Relaxed structures from a DFT study of interstitial Si at the C core of the basal 90° Shockley partial in SiC (P63mc)

They can include metastable forms and reference structures, such as a clean host or a free molecule. Learned potentials proposed many of the starting structures, and made any amorphous part.

The defect in the dipole's cell (C448Si449), relaxed in r2SCAN:
897
Lattice="19.5527 -20.1928 -1.5565 17.7566 20.1928 1.5522 0 0 12.3107" pbc="T T T"
C 5.421 -2.966 -0.057
C 17.567 -17.966 -0.02
Si 19.357 -17.344 -0.017
C 19.448 -15.451 -0.016
Si 15.935 -14.795 -0.015
Si 21.237 -14.825 -0.017
C 15.968 -12.905 -0.013
C 21.281 -12.923 -0.016
Si 14.205 -12.274 -0.012
Si 19.51 -12.289 -0.014
Si 24.852 -12.315 -0.019
C 14.207 -10.402 -0.011
C 19.522 -10.398 -0.013
C 24.866 -10.403 -0.014
Si 12.432 -9.789 -0.011
Si 17.745 -9.767 -0.011
Si 23.085 -9.759 -0.013
Si 28.431 -9.765 -0.015
C 12.42 -7.919 -0.014
C 17.727 -7.876 -0.009
C 23.078 -7.848 -0.01
C 28.44 -7.836 -0.009
Si 8.881 -7.319 -0.017
Si 14.181 -7.288 -0.008
Si 19.495 -7.243 -0.009
Si 24.859 -7.201 -0.009
Si 30.231 -7.209 -0.017
C 8.883 -5.449 -0.032
C 14.148 -5.415 -0.004
C 19.446 -5.353 -0.008
C 24.831 -5.289 -0.004
C 30.255 -5.292 -0.022
Si 10.651 -4.86 -0.015
Si 5.38 -4.833 -0.041
Si 15.89 -4.752 -0.006
Si 21.21 -4.708 -0.009
Si 32.073 -4.692 -0.014
Si 26.618 -4.62 0.03
C 10.677 -3.02 -0.01
C 15.802 -2.861 0
C 21.099 -2.812 -0.012
C 32.152 -2.786 -0.02
Si 14.021 -2.259 -0.006
Si 3.72 -2.243 -0.028
Si 19.282 -2.199 -0.006
Si 24.646 -2.116 0.011
Si 30.366 -2.109 -0.032
C 13.813 -0.369 -0.004
C 3.883 -0.344 -0.028
C 19.074 -0.313 -0.003
C 35.982 -0.306 -0.014
C 26.564 -2.685 0.09
Si 27.168 0.54 0.368
Si 7.933 -0.89 1.407
Si 25.081 0.538 1.402
C 20.216 -17.982 1.524
Si 22.025 -17.365 1.527
C 22.112 -15.468 1.523
C 16.801 -15.433 1.523
Si 23.914 -14.854 1.519
Si 18.579 -14.809 1.522
C 13.323 -12.88 1.527
C 18.621 -12.913 1.524
C 23.951 -12.942 1.521
Si 16.855 -12.282 1.524
Si 22.176 -12.298 1.523
C 11.548 -10.404 1.528
C 16.862 -10.4 1.526
C 22.192 -10.397 1.526
C 27.539 -10.413 1.524
Si 9.773 -9.794 1.528
Si 15.087 -9.778 1.528
Si 20.41 -9.764 1.527
Si 25.76 -9.758 1.525
C 9.766 -7.924 1.52
C 15.071 -7.897 1.529
C 20.396 -7.865 1.529
C 25.762 -7.835 1.529
Si 11.539 -7.322 1.525
Si 16.831 -7.259 1.53
Si 22.171 -7.228 1.529
Si 27.547 -7.191 1.534
C 11.523 -5.464 1.525
C 6.259 -5.408 1.52
C 16.785 -5.374 1.533
C 22.125 -5.333 1.531
C 27.555 -5.271 1.546
Si 8.029 -4.792 1.478
Si 13.26 -4.791 1.528
Si 18.538 -4.728 1.532
Si 23.896 -4.677 1.533
Si 29.38 -4.658 1.531
C 2.863 -2.87 1.537
C 13.197 -2.899 1.537
C 8.021 -2.848 1.48
C 18.43 -2.834 1.534
C 23.782 -2.782 1.535
C 29.448 -2.761 1.531
Si 6.143 -2.435 1.529
Si 11.43 -2.32 1.525
Si 16.63 -2.219 1.54
Si 21.948 -2.175 1.532
Si 33.103 -2.175 1.523
C 6.218 -0.562 1.523
C 11.274 -0.423 1.54
C 1.3 -0.321 1.541
C 21.703 -0.292 1.529
C 33.342 -0.282 1.495
Si 3.099 0.296 1.543
Si 19.906 0.329 1.539
Si 35.14 0.335 1.517
Si 29.917 0.395 1.522
C 3.334 2.187 1.539
C 8.991 2.151 1.504
C 14.389 2.174 1.548
C 19.732 2.222 1.541
Si 5.165 2.788 1.532
Si 10.791 2.804 1.529
Si 16.162 2.819 1.544
Si 21.474 2.868 1.539
Si 31.851 2.895 1.54
C 5.242 4.69 1.534
C 10.7 4.682 1.537
C 16.072 4.711 1.542
C 21.4 4.753 1.545
C 31.916 4.781 1.54
Si 7.053 5.295 1.518
Si 12.483 5.325 1.54
Si 17.842 5.355 1.542
Si 28.424 5.463 1.547
C 7.076 7.221 1.531
C 12.448 7.23 1.542
C 17.8 7.251 1.543
C 23.12 7.289 1.549
C 28.425 7.328 1.543
Si 10.655 7.85 1.539
Si 16.014 7.869 1.543
Si 21.343 7.892 1.546
C 10.657 9.768 1.542
C 16.005 9.763 1.544
C 21.329 9.771 1.545
C 26.644 9.787 1.544
Si 14.228 10.4 1.544
Si 19.555 10.395 1.544
Si 24.87 10.397 1.544
C 14.246 12.306 1.546
C 19.564 12.284 1.544
C 24.868 12.269 1.541
Si 16.034 12.927 1.545
Si 21.338 12.894 1.54
C 16.084 14.821 1.546
C 21.367 14.771 1.539
Si 17.878 15.447 1.545
C 17.982 17.343 1.547
Si 16.235 17.992 1.546
Si 27.658 -2.093 1.605
C 16.407 -0.333 1.552
Si 14.584 0.279 1.565
Si 9.619 0.373 1.624
C 30.077 2.29 1.556
C 24.911 2.39 1.55
Si 26.661 2.996 1.6
C 26.664 4.852 1.573
Si 23.149 5.409 1.551
Si 26.651 7.925 1.55
C 28.149 -0.239 1.736
Si 8.883 -7.313 3.049
C 8.882 -5.433 3.03
Si 24.688 -2.12 3.043
C 8.831 -0.558 2.962
C 24.417 -0.236 2.999
C 30.808 -0.25 3.012
Si 22.563 0.362 3.047
Si 32.549 0.361 3.047
Si 7.935 2.733 3.035
C 7.95 4.646 3.049
C 17.562 -17.965 3.059
Si 19.353 -17.341 3.061
C 19.445 -15.448 3.061
Si 15.945 -14.781 3.063
Si 21.235 -14.823 3.06
C 15.975 -12.897 3.064
C 21.28 -12.922 3.061
Si 14.207 -12.276 3.067
Si 19.509 -12.289 3.063
Si 24.852 -12.313 3.059
C 14.208 -10.404 3.067
C 19.521 -10.398 3.065
C 24.866 -10.401 3.064
Si 12.434 -9.792 3.066
Si 17.744 -9.769 3.066
Si 23.084 -9.758 3.065
Si 28.431 -9.763 3.066
C 12.423 -7.924 3.062
C 17.726 -7.877 3.068
C 23.078 -7.848 3.067
C 28.439 -7.834 3.074
Si 14.18 -7.285 3.066
Si 19.494 -7.244 3.068
Si 24.859 -7.202 3.068
Si 30.231 -7.209 3.075
C 14.145 -5.408 3.067
C 19.444 -5.355 3.07
C 24.834 -5.292 3.068
C 30.257 -5.292 3.082
Si 10.657 -4.855 3.061
Si 5.391 -4.827 3.089
Si 15.887 -4.749 3.071
Si 21.207 -4.71 3.069
Si 32.08 -4.699 3.072
Si 26.622 -4.623 3.075
C 5.441 -2.956 3.126
C 10.659 -2.992 3.074
C 15.791 -2.856 3.077
C 21.092 -2.817 3.069
C 32.171 -2.804 3.075
C 26.572 -2.69 3.077
Si 8.946 -2.387 3.106
Si 14.003 -2.256 3.088
Si 3.732 -2.241 3.098
Si 19.278 -2.2 3.073
Si 30.404 -2.113 3.067
C 13.734 -0.372 3.138
C 3.914 -0.345 3.109
C 19.058 -0.315 3.07
C 35.973 -0.304 3.068
Si 5.716 0.238 3.116
Si 0.471 0.32 3.084
Si 17.259 0.31 3.081
C 6.063 2.122 3.053
C 11.667 2.112 3.099
C 17.078 2.204 3.08
C 22.359 2.249 3.08
C 32.701 2.255 3.072
C 27.522 2.38 3.146
Si 13.467 2.778 3.092
Si 18.832 2.844 3.077
Si 24.073 2.934 3.1
Si 34.475 2.871 3.07
Si 29.272 3.002 3.09
C 13.381 4.678 3.082
C 18.746 4.732 3.08
C 24.032 4.806 3.101
C 29.297 4.854 3.081
Si 9.76 5.282 3.077
Si 15.163 5.333 3.083
Si 20.504 5.377 3.082
Si 31.066 5.439 3.079
Si 25.783 5.451 3.107
C 9.758 7.207 3.08
C 15.124 7.237 3.082
C 20.465 7.266 3.083
C 25.77 7.319 3.092
Si 7.976 7.859 3.074
Si 13.335 7.861 3.084
Si 18.684 7.879 3.082
Si 23.995 7.913 3.087
Si 29.309 7.924 3.083
C 13.331 9.766 3.084
C 18.671 9.765 3.082
C 23.985 9.781 3.082
Si 11.551 10.416 3.082
Si 16.896 10.398 3.082
Si 22.214 10.4 3.082
C 11.565 12.34 3.084
C 16.913 12.296 3.083
C 22.221 12.286 3.081
Si 13.361 12.949 3.083
Si 18.693 12.916 3.083
Si 23.997 12.893 3.077
C 13.403 14.849 3.083
C 18.741 14.807 3.084
Si 20.524 15.425 3.083
Si 15.211 15.464 3.084
C 15.312 17.363 3.084
Si 18.881 17.977 3.089
Si 11.874 0.204 3.203
Si 27.87 0.567 3.44
Si 8.37 0.22 4.497
Si 29.96 0.542 4.469
C 20.215 -17.978 4.598
Si 22.023 -17.357 4.601
C 22.111 -15.463 4.598
C 16.798 -15.434 4.601
Si 23.913 -14.851 4.595
Si 18.577 -14.809 4.601
C 13.321 -12.887 4.606
C 18.62 -12.913 4.602
C 23.951 -12.94 4.597
Si 16.855 -12.281 4.604
Si 22.176 -12.296 4.6
C 11.549 -10.405 4.605
C 16.861 -10.399 4.606
C 22.191 -10.396 4.603
C 27.538 -10.412 4.602
Si 9.773 -9.796 4.601
Si 15.086 -9.776 4.606
Si 20.41 -9.763 4.604
Si 25.76 -9.756 4.603
C 9.765 -7.928 4.59
C 15.068 -7.893 4.606
C 20.397 -7.862 4.606
C 25.76 -7.833 4.607
Si 11.538 -7.329 4.599
Si 16.83 -7.259 4.607
Si 22.173 -7.225 4.606
Si 27.542 -7.182 4.613
C 6.261 -5.458 4.609
C 11.524 -5.472 4.598
C 16.783 -5.374 4.609
C 22.132 -5.327 4.607
C 27.533 -5.247 4.624
Si 8.028 -4.861 4.597
Si 13.264 -4.803 4.611
Si 18.537 -4.728 4.609
Si 23.908 -4.67 4.606
Si 29.334 -4.607 4.607
C 8.069 -3.003 4.588
C 2.858 -2.868 4.63
C 13.212 -2.921 4.623
C 18.428 -2.835 4.611
C 23.817 -2.767 4.597
C 29.33 -2.633 4.602
Si 6.379 -2.29 4.629
Si 16.631 -2.219 4.616
Si 21.961 -2.173 4.6
Si 33.113 -2.176 4.605
C 1.318 -0.318 4.632
C 16.427 -0.333 4.622
C 21.705 -0.292 4.576
C 33.342 -0.283 4.602
Si 14.62 0.284 4.643
Si 19.906 0.329 4.597
Si 35.138 0.337 4.61
Si 25.121 0.389 4.599
C 8.789 2.09 4.565
C 3.351 2.19 4.625
C 14.41 2.178 4.624
C 19.728 2.222 4.614
C 24.958 2.288 4.631
C 30.134 2.393 4.618
Si 10.688 2.681 4.624
Si 5.191 2.78 4.622
Si 16.173 2.824 4.62
Si 21.468 2.868 4.615
Si 31.884 2.938 4.613
C 10.658 4.617 4.619
C 5.25 4.685 4.612
C 16.078 4.714 4.62
C 21.397 4.755 4.62
C 26.662 4.838 4.648
C 31.936 4.81 4.615
Si 7.057 5.3 4.603
Si 12.457 5.294 4.62
Si 17.846 5.357 4.62
Si 23.143 5.422 4.627
Si 28.424 5.452 4.63
C 7.077 7.223 4.611
C 12.437 7.214 4.619
C 17.802 7.252 4.621
C 23.117 7.298 4.625
C 28.425 7.321 4.623
Si 10.653 7.854 4.618
Si 16.016 7.87 4.62
Si 21.341 7.896 4.622
Si 26.652 7.923 4.628
C 10.657 9.771 4.62
C 16.006 9.764 4.621
C 21.328 9.774 4.62
C 26.644 9.786 4.619
Si 14.228 10.404 4.621
Si 19.556 10.397 4.621
Si 24.871 10.398 4.619
C 14.246 12.31 4.622
C 19.567 12.286 4.621
C 24.87 12.274 4.615
Si 16.034 12.929 4.622
Si 21.341 12.898 4.622
C 16.085 14.823 4.623
C 21.375 14.777 4.624
Si 17.878 15.449 4.625
C 17.982 17.346 4.629
Si 16.232 17.993 4.625
Si 11.447 -2.377 4.658
Si 27.379 -2.065 4.672
C 6.573 -0.394 4.66
Si 3.13 0.301 4.657
Si 26.667 2.977 4.674
C 26.894 -0.232 4.798
C 11.049 -0.547 4.866
C 9.507 -0.548 5.672
C 17.563 -17.964 6.133
Si 19.353 -17.339 6.135
C 19.446 -15.447 6.138
Si 15.935 -14.795 6.14
Si 21.235 -14.821 6.137
C 15.969 -12.906 6.142
C 21.28 -12.92 6.139
Si 14.206 -12.276 6.143
Si 19.51 -12.288 6.141
Si 24.851 -12.311 6.137
C 14.207 -10.405 6.143
C 19.522 -10.397 6.143
C 24.865 -10.4 6.141
Si 12.433 -9.794 6.145
Si 17.744 -9.767 6.144
Si 23.084 -9.758 6.142
Si 28.431 -9.764 6.142
C 12.42 -7.925 6.142
C 17.726 -7.876 6.145
C 23.078 -7.847 6.145
C 28.439 -7.835 6.147
Si 8.886 -7.343 6.137
Si 14.179 -7.287 6.147
Si 19.495 -7.243 6.145
Si 24.859 -7.201 6.147
Si 30.23 -7.209 6.138
C 8.895 -5.496 6.123
C 19.446 -5.354 6.146
C 30.254 -5.292 6.133
Si 5.409 -4.806 6.146
Si 21.21 -4.708 6.145
Si 32.072 -4.692 6.141
C 5.488 -2.923 6.147
C 21.1 -2.812 6.142
C 32.15 -2.786 6.134
Si 8.991 -2.379 6.08
Si 19.284 -2.199 6.146
Si 30.364 -2.108 6.123
C 19.078 -0.313 6.147
C 24.238 -0.261 6.102
C 35.984 -0.305 6.142
C 30.627 -0.216 6.075
Si 22.497 0.352 6.127
Si 32.478 0.372 6.118
C 22.349 2.248 6.15
C 32.688 2.257 6.15
Si 7.949 2.738 6.131
C 7.953 4.654 6.143
C 14.145 -5.411 6.151
C 24.831 -5.289 6.151
Si 10.657 -4.895 6.152
Si 15.889 -4.752 6.151
Si 26.618 -4.62 6.185
C 10.673 -3.067 6.166
C 15.8 -2.86 6.156
C 26.564 -2.685 6.245
Si 14.018 -2.257 6.165
Si 3.778 -2.238 6.164
Si 24.647 -2.116 6.166
C 13.811 -0.368 6.184
C 4.009 -0.344 6.2
Si 5.872 0.246 6.246
Si 12.008 0.217 6.245
Si 0.468 0.323 6.157
Si 17.27 0.311 6.158
C 6.084 2.144 6.177
C 11.702 2.116 6.153
C 17.081 2.204 6.159
C 27.512 2.357 6.225
Si 13.477 2.791 6.156
Si 18.835 2.843 6.157
Si 24.067 2.938 6.153
Si 34.469 2.869 6.151
Si 29.264 2.95 6.173
C 13.388 4.687 6.157
C 18.747 4.731 6.159
C 24.03 4.808 6.158
C 29.29 4.823 6.167
Si 9.761 5.284 6.155
Si 15.166 5.338 6.157
Si 20.506 5.377 6.16
Si 25.783 5.449 6.18
Si 31.06 5.427 6.157
C 9.759 7.21 6.155
C 15.126 7.24 6.158
C 20.466 7.266 6.161
C 25.77 7.317 6.168
Si 7.977 7.862 6.153
Si 13.336 7.859 6.157
Si 18.685 7.88 6.16
Si 23.996 7.911 6.164
Si 29.309 7.925 6.16
C 13.333 9.764 6.158
C 18.672 9.766 6.16
C 23.986 9.78 6.158
Si 11.554 10.412 6.16
Si 16.897 10.398 6.16
Si 22.212 10.396 6.16
C 11.57 12.329 6.163
C 16.914 12.296 6.161
C 22.218 12.275 6.159
Si 13.364 12.946 6.163
Si 18.694 12.917 6.161
Si 23.993 12.871 6.161
C 13.409 14.845 6.165
C 18.742 14.807 6.163
Si 20.525 15.429 6.168
Si 15.213 15.464 6.163
C 15.317 17.362 6.164
Si 18.883 17.98 6.175
Si 27.168 0.54 6.524
Si 9.434 0.222 7.415
C 8.109 -2.987 7.615
C 33.337 -0.281 7.648
Si 25.08 0.538 7.557
C 8.988 2.122 7.599
C 20.209 -17.978 7.674
Si 22.018 -17.355 7.674
C 22.109 -15.462 7.676
C 16.8 -15.433 7.678
Si 18.578 -14.808 7.677
Si 23.912 -14.849 7.673
C 13.325 -12.882 7.682
C 18.621 -12.913 7.679
C 23.95 -12.939 7.676
Si 16.855 -12.282 7.68
Si 22.176 -12.296 7.679
C 11.551 -10.41 7.685
C 16.862 -10.4 7.682
C 22.191 -10.396 7.681
C 27.539 -10.413 7.681
Si 9.775 -9.803 7.684
Si 15.087 -9.779 7.683
Si 20.409 -9.764 7.682
Si 25.76 -9.758 7.681
C 9.769 -7.941 7.678
C 15.07 -7.899 7.683
C 20.395 -7.864 7.684
C 25.762 -7.836 7.685
Si 11.539 -7.332 7.686
Si 16.831 -7.26 7.684
Si 22.171 -7.228 7.684
Si 27.547 -7.191 7.69
C 11.525 -5.482 7.69
C 6.265 -5.443 7.679
C 16.787 -5.376 7.686
C 22.125 -5.333 7.686
C 27.555 -5.271 7.701
Si 8.046 -4.836 7.652
Si 13.255 -4.795 7.69
Si 18.54 -4.729 7.686
Si 23.896 -4.678 7.688
Si 29.379 -4.658 7.686
C 2.868 -2.872 7.687
C 13.2 -2.903 7.699
C 18.436 -2.836 7.686
C 23.783 -2.783 7.69
C 29.448 -2.76 7.686
Si 6.391 -2.354 7.691
Si 11.423 -2.331 7.704
Si 16.64 -2.219 7.692
Si 21.949 -2.175 7.686
Si 33.099 -2.175 7.677
C 1.312 -0.318 7.692
C 16.435 -0.332 7.701
C 21.704 -0.292 7.684
Si 3.12 0.302 7.702
Si 14.627 0.285 7.722
Si 19.909 0.329 7.692
Si 35.132 0.337 7.667
Si 29.916 0.395 7.677
C 3.336 2.195 7.695
C 14.402 2.179 7.702
C 19.733 2.222 7.695
C 30.076 2.289 7.711
C 24.91 2.39 7.705
Si 5.17 2.796 7.693
Si 10.771 2.766 7.683
Si 16.169 2.824 7.698
Si 21.475 2.868 7.694
Si 31.85 2.895 7.695
C 5.242 4.697 7.69
C 10.698 4.667 7.692
C 16.076 4.715 7.697
C 21.4 4.753 7.7
C 31.917 4.781 7.695
C 26.664 4.852 7.728
Si 7.052 5.308 7.678
Si 12.477 5.319 7.697
Si 17.845 5.358 7.697
Si 23.15 5.409 7.706
Si 28.425 5.462 7.702
C 7.075 7.229 7.689
C 12.447 7.228 7.697
C 17.801 7.252 7.698
C 23.121 7.288 7.703
C 28.426 7.326 7.698
Si 10.655 7.852 7.696
Si 16.015 7.87 7.698
Si 21.344 7.892 7.7
Si 26.652 7.923 7.704
C 10.657 9.77 7.698
C 16.006 9.764 7.699
C 21.33 9.77 7.699
C 26.646 9.784 7.697
Si 14.228 10.4 7.699
Si 19.558 10.398 7.699
Si 24.869 10.39 7.699
C 14.246 12.306 7.701
C 19.57 12.288 7.699
C 24.869 12.257 7.696
Si 16.034 12.927 7.7
Si 21.346 12.902 7.699
C 16.084 14.821 7.701
C 21.386 14.783 7.699
Si 17.878 15.447 7.702
C 17.979 17.343 7.707
Si 16.234 17.993 7.703
Si 27.657 -2.093 7.761
C 6.68 -0.5 7.835
C 11.192 -0.433 7.775
Si 26.661 2.996 7.755
C 28.148 -0.239 7.892
C 8.141 -0.454 8.533
C 17.561 -17.966 9.214
Si 19.352 -17.342 9.214
C 19.445 -15.449 9.217
Si 15.945 -14.782 9.219
Si 21.234 -14.823 9.216
C 15.975 -12.898 9.22
C 21.279 -12.921 9.217
Si 14.207 -12.277 9.223
Si 19.509 -12.289 9.219
Si 24.854 -12.317 9.215
C 14.208 -10.405 9.223
C 19.521 -10.398 9.221
C 24.867 -10.404 9.219
Si 12.434 -9.794 9.224
Si 17.744 -9.769 9.222
Si 23.085 -9.76 9.22
Si 28.431 -9.764 9.222
C 12.423 -7.928 9.224
C 17.726 -7.877 9.223
C 23.078 -7.849 9.223
C 28.439 -7.835 9.23
Si 8.884 -7.332 9.211
Si 14.182 -7.29 9.221
Si 19.494 -7.244 9.223
Si 24.859 -7.203 9.223
Si 30.231 -7.209 9.231
C 8.885 -5.481 9.199
C 14.151 -5.418 9.22
C 19.445 -5.355 9.225
C 24.834 -5.292 9.224
C 30.256 -5.292 9.238
Si 5.402 -4.814 9.219
Si 10.631 -4.842 9.207
Si 15.891 -4.752 9.225
Si 21.208 -4.71 9.224
Si 32.079 -4.699 9.227
Si 26.621 -4.623 9.23
C 10.621 -2.991 9.209
C 5.475 -2.937 9.222
C 15.807 -2.86 9.228
C 21.094 -2.817 9.225
C 32.17 -2.804 9.23
C 26.572 -2.69 9.233
Si 14.025 -2.256 9.235
Si 3.762 -2.249 9.222
Si 8.897 -2.199 9.212
Si 19.282 -2.201 9.227
Si 24.687 -2.12 9.198
Si 30.403 -2.113 9.223
C 3.932 -0.35 9.241
C 19.067 -0.316 9.225
C 35.962 -0.303 9.214
C 24.416 -0.236 9.155
C 30.807 -0.25 9.167
Si 0.453 0.323 9.222
Si 17.274 0.31 9.235
Si 22.562 0.361 9.203
Si 32.548 0.361 9.202
C 6.058 2.129 9.215
C 11.692 2.118 9.239
C 17.083 2.204 9.235
C 22.358 2.249 9.235
C 32.7 2.255 9.227
Si 7.944 2.713 9.151
Si 13.472 2.788 9.243
Si 18.835 2.845 9.233
Si 34.474 2.871 9.225
Si 29.272 3.001 9.246
C 7.954 4.638 9.196
C 13.388 4.685 9.236
C 18.747 4.732 9.235
C 29.297 4.853 9.237
Si 9.761 5.276 9.225
Si 15.165 5.337 9.238
Si 20.505 5.377 9.237
Si 31.067 5.438 9.235
C 9.758 7.205 9.233
C 15.126 7.24 9.237
C 20.466 7.266 9.238
C 25.771 7.318 9.248
Si 7.977 7.858 9.231
Si 13.335 7.86 9.238
Si 18.686 7.88 9.237
Si 23.996 7.909 9.242
Si 29.31 7.921 9.239
C 13.331 9.766 9.239
C 18.672 9.766 9.237
C 23.985 9.775 9.237
Si 11.551 10.416 9.238
Si 16.897 10.399 9.237
Si 22.213 10.396 9.237
C 11.564 12.34 9.24
C 16.914 12.296 9.238
C 22.22 12.276 9.236
Si 13.361 12.948 9.238
Si 18.695 12.917 9.238
Si 23.996 12.88 9.234
C 13.401 14.848 9.238
C 18.743 14.806 9.238
Si 20.528 15.427 9.237
Si 15.209 15.464 9.238
C 15.306 17.362 9.237
Si 18.889 17.978 9.24
C 13.795 -0.366 9.264
Si 5.736 0.233 9.259
Si 11.955 0.211 9.295
C 27.522 2.38 9.302
Si 24.073 2.934 9.256
C 24.032 4.806 9.256
Si 25.784 5.451 9.262
Si 27.87 0.567 9.596
Si 8.331 0.21 10.324
Si 29.96 0.542 10.625
Si 23.912 -14.853 10.75
C 6.25 -5.471 10.75
Si 8.012 -4.856 10.722
C 8.014 -3.023 10.682
Si 11.494 -2.38 10.737
C 21.704 -0.293 10.734
C 8.799 2.058 10.695
C 20.213 -17.982 10.752
Si 22.02 -17.361 10.752
C 22.111 -15.466 10.753
C 16.799 -15.435 10.757
Si 18.578 -14.811 10.757
C 13.321 -12.887 10.762
C 18.621 -12.915 10.758
C 23.951 -12.942 10.753
Si 16.856 -12.282 10.76
Si 22.176 -12.298 10.756
C 11.548 -10.405 10.762
C 16.862 -10.4 10.762
C 22.192 -10.397 10.759
C 27.538 -10.415 10.757
Si 9.773 -9.795 10.763
Si 15.087 -9.777 10.761
Si 20.411 -9.763 10.76
Si 25.76 -9.758 10.759
C 9.765 -7.926 10.758
C 15.07 -7.895 10.762
C 20.397 -7.863 10.762
C 25.761 -7.834 10.763
Si 11.535 -7.316 10.755
Si 16.831 -7.259 10.763
Si 22.173 -7.226 10.762
Si 27.542 -7.182 10.768
C 11.52 -5.455 10.752
C 16.786 -5.375 10.765
C 22.132 -5.328 10.763
C 27.532 -5.247 10.78
Si 13.273 -4.811 10.76
Si 18.539 -4.729 10.765
Si 23.908 -4.67 10.761
Si 29.334 -4.607 10.763
C 2.847 -2.876 10.751
C 13.245 -2.946 10.764
C 18.433 -2.837 10.767
C 23.816 -2.767 10.753
C 29.331 -2.633 10.758
Si 6.353 -2.309 10.752
Si 16.638 -2.221 10.77
Si 21.96 -2.173 10.757
Si 33.113 -2.176 10.76
Si 27.379 -2.065 10.827
C 9.672 -0.868 10.83
C 11.181 -0.55 10.821
C 6.566 -0.417 10.81
C 1.283 -0.319 10.758
C 16.442 -0.333 10.775
C 33.341 -0.283 10.757
Si 3.075 0.304 10.757
Si 14.642 0.285 10.781
Si 19.906 0.328 10.755
Si 35.136 0.336 10.763
Si 25.121 0.388 10.754
C 3.336 2.192 10.766
C 14.414 2.18 10.777
C 19.727 2.221 10.771
C 24.958 2.288 10.787
C 30.135 2.392 10.774
Si 10.695 2.671 10.753
Si 5.179 2.787 10.763
Si 16.174 2.826 10.775
Si 21.468 2.868 10.772
Si 31.884 2.938 10.769
Si 26.667 2.977 10.83
C 10.658 4.611 10.767
C 5.246 4.687 10.766
C 16.08 4.715 10.775
C 21.397 4.754 10.776
C 26.662 4.838 10.804
C 31.936 4.81 10.772
Si 7.061 5.281 10.755
Si 12.456 5.293 10.772
Si 17.847 5.358 10.775
Si 23.143 5.422 10.783
Si 28.425 5.451 10.786
C 7.079 7.213 10.767
C 12.436 7.213 10.774
C 17.803 7.253 10.776
C 23.117 7.296 10.781
C 28.426 7.319 10.78
Si 10.652 7.85 10.772
Si 16.017 7.87 10.775
Si 21.341 7.894 10.777
Si 26.653 7.921 10.785
C 10.656 9.769 10.776
C 16.006 9.765 10.776
C 21.328 9.77 10.775
C 26.646 9.782 10.778
Si 14.228 10.403 10.776
Si 19.556 10.397 10.776
Si 24.87 10.39 10.775
C 14.246 12.309 10.777
C 19.567 12.286 10.776
C 24.869 12.257 10.771
Si 16.034 12.928 10.776
Si 21.343 12.898 10.774
C 16.082 14.822 10.776
C 21.38 14.778 10.774
Si 17.875 15.447 10.775
C 17.975 17.344 10.773
Si 16.227 17.993 10.774
C 26.894 -0.232 10.954
Si 9.083 -2.234 11.934
C 30.629 -0.216 12.231
C 24.238 -0.261 12.258
Si 5.684 0.245 12.283
Si 12.009 0.221 12.299
Si 0.464 0.32 12.307
Si 17.262 0.31 12.319
Si 22.496 0.352 12.284
Si 32.481 0.371 12.275
C 6.054 2.12 12.319
C 11.691 2.124 12.299
C 17.078 2.203 12.317
C 22.349 2.248 12.306
C 32.689 2.256 12.306
Si 7.941 2.674 12.268
Si 13.476 2.791 12.306
Si 18.833 2.842 12.313
Si 24.067 2.938 12.309
Si 34.471 2.867 12.307
Si 29.264 2.95 12.329
C 7.955 4.614 12.298
C 13.388 4.687 12.311
C 18.746 4.73 12.315
C 24.029 4.808 12.314
C 29.291 4.823 12.323
Si 9.757 5.273 12.3
Si 15.166 5.337 12.311
Si 20.505 5.376 12.316
Si 25.783 5.449 12.336
Si 31.06 5.427 12.313
C 9.757 7.203 12.309
C 15.126 7.239 12.313
C 20.466 7.265 12.317
C 25.77 7.316 12.325
Si 7.976 7.857 12.306
Si 13.337 7.859 12.311
Si 18.685 7.879 12.315
Si 23.996 7.91 12.321
Si 29.309 7.925 12.316
C 13.333 9.764 12.313
C 18.671 9.765 12.315
C 23.985 9.778 12.317
Si 11.554 10.411 12.315
Si 16.896 10.397 12.315
Si 22.21 10.393 12.315
C 11.57 12.328 12.318
C 16.912 12.295 12.316
C 22.213 12.27 12.314
Si 13.364 12.946 12.318
Si 18.692 12.915 12.315
Si 23.988 12.865 12.306
C 13.408 14.845 12.32
C 18.737 14.804 12.314
Si 20.518 15.423 12.309
Si 15.213 15.463 12.317
C 15.317 17.361 12.318
Si 18.873 17.977 12.31
C 27.512 2.357 12.381
